Relaxed crystal structures

Y2Ni5B4 (C2/m), relaxed in r2SCAN:
{"group": "C2/m", "cell": {"a": 9.732, "b": 4.973, "c": 6.686, "beta": 126.79}, "sites": [["Y", "4i", 0.2758, 0, 0.848], ["Ni", "2a", 0, 0, 0], ["Ni", "8j", 0.0723, 0.2524, 0.3692], ["B", "4i", 0.222, 0, 0.3432], ["B", "4i", 0.3975, 0, 0.3508]]}

La2Ni4CuGe3 (P-4m2), relaxed in r2SCAN:
{"group": "P-4m2", "cell": {"a": 4.185, "c": 9.608}, "sites": [["La", "2g", 0, 0.5, 0.2534], ["Ni", "1a", 0, 0, 0], ["Ni", "1b", 0.5, 0.5, 0], ["Ni", "2g", 0, 0.5, 0.6251], ["Cu", "1c", 0.5, 0.5, 0.5], ["Ge", "1d", 0, 0, 0.5], ["Ge", "2g", 0, 0.5, 0.8753]]}

La2Ni4CuGe3 (P4mm), relaxed in r2SCAN:
{"group": "P4mm", "cell": {"a": 4.155, "c": 9.882}, "sites": [["La", "1a", 0, 0, 0], ["La", "1b", 0.5, 0.5, 0.4894], ["Ni", "2c", 0.5, 0, 0.244], ["Ni", "2c", 0.5, 0, 0.7452], ["Cu", "1a", 0, 0, 0.3744], ["Ge", "1a", 0, 0, 0.6278], ["Ge", "1b", 0.5, 0.5, 0.8596], ["Ge", "1b", 0.5, 0.5, 0.1355]]}
